Relaxed structures from a DFT study of the aqueous cleavage of the Ga-P bond of Ga(OH)2(H2O)-PH2 (a cluster model of GaP) by HF; no further explicit waters

They can include metastable forms and fragments. Learned potentials proposed many of the starting structures.

The reactants' complex (1 F, 1 Ga, 7 H, 3 O and 1 P atoms, singlet), relaxed in B3LYP-D4 in a continuum of water:
13
pbc="F F F"
O -0.851 0.707 1.077
Ga -0.131 -0.592 -0.239
O -1.648 -1.096 -1.139
O 0.576 0.909 -1.346
P 1.564 -1.997 0.49
F -0.113 2.788 0.063
H -0.582 1.676 0.771
H -1.616 -2.029 -1.399
H 0.205 0.938 -2.244
H 0.339 1.806 -0.874
H 0.722 -2.646 1.436
H 2.06 -1.044 1.422
H -0.525 0.578 1.984

The products' complex (1 F, 1 Ga, 7 H, 3 O and 1 P atoms, singlet), relaxed in B3LYP-D4 in a continuum of water:
13
pbc="F F F"
O 1.679 2.889 0.534
Ga 0.78 1.479 -0.185
O 0.19 0.334 1.332
O 1.833 0.405 -1.212
P -1.146 -2.231 -0.149
F -0.821 1.9 -0.945
H -0.747 -2.341 -1.503
H -0.409 0.758 1.973
H -0.263 -0.498 1.021
H 1.329 -0.334 -1.587
H -2.54 -2.309 -0.384
H -0.961 -3.595 0.186
H 1.076 3.543 0.919

An intermediate (1 F, 1 Ga, 7 H, 3 O and 1 P atoms, singlet), relaxed in B3LYP-D4 in a continuum of water:
13
pbc="F F F"
O -1.673 0.296 0.384
Ga -0.035 1.109 0.028
O 0.716 -0.322 -1.179
O -1.288 -1.996 -0.991
P 1.43 1.829 1.683
F -0.41 2.329 -1.293
H -1.851 0.243 1.334
H 0.082 -1.109 -1.192
H 1.591 -0.657 -0.917
H -1.15 -2.776 -0.432
H 2.548 1.832 0.803
H 1.669 0.508 2.154
H -1.63 -1.288 -0.383

An intermediate (1 F, 1 Ga, 7 H, 3 O and 1 P atoms, singlet), relaxed in B3LYP-D4 in a continuum of water:
13
pbc="F F F"
O 0.841 1.124 2.307
Ga 0.383 -0.679 -0.955
O 1.762 -0.409 0.237
O -0.041 -2.449 -1.175
P -1.506 0.633 -0.199
F 0.788 0.148 -2.538
H 1.214 0.575 1.573
H 2.132 -1.246 0.557
H -0.755 -2.57 -1.819
H -2.061 0.221 1.022
H -1.245 1.999 -0.01
H -2.598 0.621 -1.083
H 1.088 2.033 2.082
